Relaxed structures from a DFT study of the gas-phase protolysis Pt(CH3)2(cod) + N2H4 → Pt(NH2NH)(CH3)(cod) + CH4; cod: 1,5-cyclooctadiene

They can include metastable forms and fragments. Learned potentials proposed many of the starting structures.

A free molecule (9 C, 18 H, 2 N and 1 Pt atoms, singlet), relaxed in ωB97X-D3(BJ):
30
pbc="F F F"
Pt -0.707 0.438 -0.444
C -2.104 0.315 -1.944
H -2.29 1.311 -2.378
H -1.796 -0.361 -2.759
H -3.056 -0.062 -1.532
C 0.595 -1.01 -1.334
H 0.421 -0.975 -2.414
C -0.393 -1.655 -0.561
H -1.238 -2.091 -1.106
C -0.196 -2.228 0.829
H -1.198 -2.359 1.268
H 0.248 -3.238 0.767
C 0.642 -1.329 1.756
H 1.714 -1.55 1.65
H 0.391 -1.56 2.803
C 0.404 0.152 1.518
H -0.251 0.679 2.219
C 1.166 0.948 0.688
H 1.057 2.028 0.821
C 2.315 0.485 -0.183
H 3.241 0.423 0.418
H 2.489 1.271 -0.934
C 2.05 -0.847 -0.907
H 2.351 -1.701 -0.281
H 2.69 -0.898 -1.801
N -1.528 2.164 0.004
H -2.414 2.415 -0.414
N -1.309 2.788 1.257
H -2.106 2.66 1.875
H -1.186 3.788 1.122
